Relaxed structures from a DFT study of W (Im-3m); under a constant hydrostatic pressure of 8 GPa, in shear on (112) along [-1-11]

They can include metastable forms, forms that only their symmetry keeps from distorting, and reference structures, such as a clean host or a free molecule. Many lattices were held, and may come from another functional.

The crystal (W), relaxed in r2SCAN with the lattice free, under a hydrostatic pressure of 8 GPa:
{"group": "Im-3m", "cell": {"a": 3.142}, "sites": [["W", "2a", 0, 0, 0]]}

The crystal (W), relaxed in r2SCAN with its shear strain held at 1.4% and its other strains free, under a hydrostatic pressure of 8 GPa:
{"group": "C2/m", "cell": {"a": 3.162, "b": 4.446, "c": 2.709, "beta": 125.44}, "sites": [["W", "2a", 0, 0, 0]]}

The crystal (W), relaxed in r2SCAN with its shear strain held at 3.5% and its other strains free, under a hydrostatic pressure of 8 GPa:
{"group": "C2/m", "cell": {"a": 3.194, "b": 4.45, "c": 2.692, "beta": 125.79}, "sites": [["W", "2a", 0, 0, 0]]}

The crystal (W), relaxed in r2SCAN with its shear strain held at 7% and its other strains free, under a hydrostatic pressure of 8 GPa:
{"group": "C2/m", "cell": {"a": 3.25, "b": 4.455, "c": 2.671, "beta": 126.52}, "sites": [["W", "2a", 0, 0, 0]]}

The crystal (W), relaxed in r2SCAN with its shear strain held at 10.5% and its other strains free, under a hydrostatic pressure of 8 GPa:
{"group": "C2/m", "cell": {"a": 3.309, "b": 4.463, "c": 2.655, "beta": 127.42}, "sites": [["W", "2a", 0, 0, 0]]}

The crystal (W), relaxed in r2SCAN with its shear strain held at 14% and its other strains free, under a hydrostatic pressure of 8 GPa:
{"group": "C2/m", "cell": {"a": 3.371, "b": 4.472, "c": 2.646, "beta": 128.45}, "sites": [["W", "2a", 0, 0, 0]]}

The crystal (W), relaxed in r2SCAN with its shear strain held at 21% and its other strains free, under a hydrostatic pressure of 8 GPa:
{"group": "C2/m", "cell": {"a": 3.498, "b": 4.494, "c": 2.641, "beta": 130.78}, "sites": [["W", "2a", 0, 0, 0]]}

The crystal (W), relaxed in r2SCAN with its shear strain held at 19.25% and its other strains free, under a hydrostatic pressure of 8 GPa:
{"group": "C2/m", "cell": {"a": 3.466, "b": 4.489, "c": 2.641, "beta": 130.2}, "sites": [["W", "2a", 0, 0, 0]]}

The crystal (W), relaxed in r2SCAN with its shear strain held at 17.5% and its other strains free, under a hydrostatic pressure of 8 GPa:
{"group": "C2/m", "cell": {"a": 3.434, "b": 4.483, "c": 2.641, "beta": 129.59}, "sites": [["W", "2a", 0, 0, 0]]}

The crystal (W), relaxed in PBEsol with the lattice free, under a hydrostatic pressure of 8 GPa:
{"group": "Im-3m", "cell": {"a": 3.129}, "sites": [["W", "2a", 0, 0, 0]]}

The crystal (W), relaxed in PBEsol with its shear strain held at 1.4% and its other strains free, under a hydrostatic pressure of 8 GPa:
{"group": "C2/m", "cell": {"a": 3.149, "b": 4.427, "c": 2.697, "beta": 125.44}, "sites": [["W", "2a", 0, 0, 0]]}

The crystal (W), relaxed in PBEsol with its shear strain held at 3.5% and its other strains free, under a hydrostatic pressure of 8 GPa:
{"group": "C2/m", "cell": {"a": 3.181, "b": 4.429, "c": 2.681, "beta": 125.78}, "sites": [["W", "2a", 0, 0, 0]]}

The crystal (W), relaxed in PBEsol with its shear strain held at 7% and its other strains free, under a hydrostatic pressure of 8 GPa:
{"group": "C2/m", "cell": {"a": 3.237, "b": 4.434, "c": 2.66, "beta": 126.52}, "sites": [["W", "2a", 0, 0, 0]]}

The crystal (W), relaxed in PBEsol with its shear strain held at 10.5% and its other strains free, under a hydrostatic pressure of 8 GPa:
{"group": "C2/m", "cell": {"a": 3.297, "b": 4.439, "c": 2.646, "beta": 127.41}, "sites": [["W", "2a", 0, 0, 0]]}

The crystal (W), relaxed in PBEsol with its shear strain held at 14% and its other strains free, under a hydrostatic pressure of 8 GPa:
{"group": "C2/m", "cell": {"a": 3.359, "b": 4.445, "c": 2.637, "beta": 128.43}, "sites": [["W", "2a", 0, 0, 0]]}

The crystal (W), relaxed in PBEsol with its shear strain held at 21% and its other strains free, under a hydrostatic pressure of 8 GPa:
{"group": "C2/m", "cell": {"a": 3.489, "b": 4.458, "c": 2.634, "beta": 130.72}, "sites": [["W", "2a", 0, 0, 0]]}

The crystal (W), relaxed in PBEsol with its shear strain held at 19.25% and its other strains free, under a hydrostatic pressure of 8 GPa:
{"group": "C2/m", "cell": {"a": 3.456, "b": 4.455, "c": 2.633, "beta": 130.14}, "sites": [["W", "2a", 0, 0, 0]]}

The crystal (W), relaxed in PBEsol with its shear strain held at 17.5% and its other strains free, under a hydrostatic pressure of 8 GPa:
{"group": "C2/m", "cell": {"a": 3.423, "b": 4.452, "c": 2.633, "beta": 129.56}, "sites": [["W", "2a", 0, 0, 0]]}

The crystal (W), relaxed in RPBE with the lattice free, under a hydrostatic pressure of 8 GPa:
{"group": "Im-3m", "cell": {"a": 3.168}, "sites": [["W", "2a", 0, 0, 0]]}

The crystal (W), relaxed in RPBE with its shear strain held at 1.4% and its other strains free, under a hydrostatic pressure of 8 GPa:
{"group": "C2/m", "cell": {"a": 3.189, "b": 4.483, "c": 2.732, "beta": 125.45}, "sites": [["W", "2a", 0, 0, 0]]}

The crystal (W), relaxed in RPBE with its shear strain held at 3.5% and its other strains free, under a hydrostatic pressure of 8 GPa:
{"group": "C2/m", "cell": {"a": 3.221, "b": 4.485, "c": 2.715, "beta": 125.79}, "sites": [["W", "2a", 0, 0, 0]]}

The crystal (W), relaxed in RPBE with its shear strain held at 7% and its other strains free, under a hydrostatic pressure of 8 GPa:
{"group": "C2/m", "cell": {"a": 3.279, "b": 4.489, "c": 2.695, "beta": 126.54}, "sites": [["W", "2a", 0, 0, 0]]}

The crystal (W), relaxed in RPBE with its shear strain held at 10.5% and its other strains free, under a hydrostatic pressure of 8 GPa:
{"group": "C2/m", "cell": {"a": 3.34, "b": 4.494, "c": 2.68, "beta": 127.44}, "sites": [["W", "2a", 0, 0, 0]]}

The crystal (W), relaxed in RPBE with its shear strain held at 14% and its other strains free, under a hydrostatic pressure of 8 GPa:
{"group": "C2/m", "cell": {"a": 3.403, "b": 4.5, "c": 2.671, "beta": 128.45}, "sites": [["W", "2a", 0, 0, 0]]}

The crystal (W), relaxed in RPBE with its shear strain held at 21% and its other strains free, under a hydrostatic pressure of 8 GPa:
{"group": "C2/m", "cell": {"a": 3.534, "b": 4.512, "c": 2.669, "beta": 130.75}, "sites": [["W", "2a", 0, 0, 0]]}

The crystal (W), relaxed in RPBE with its shear strain held at 19.25% and its other strains free, under a hydrostatic pressure of 8 GPa:
{"group": "C2/m", "cell": {"a": 3.501, "b": 4.51, "c": 2.668, "beta": 130.17}, "sites": [["W", "2a", 0, 0, 0]]}

The crystal (W), relaxed in RPBE with its shear strain held at 17.5% and its other strains free, under a hydrostatic pressure of 8 GPa:
{"group": "C2/m", "cell": {"a": 3.468, "b": 4.506, "c": 2.668, "beta": 129.58}, "sites": [["W", "2a", 0, 0, 0]]}
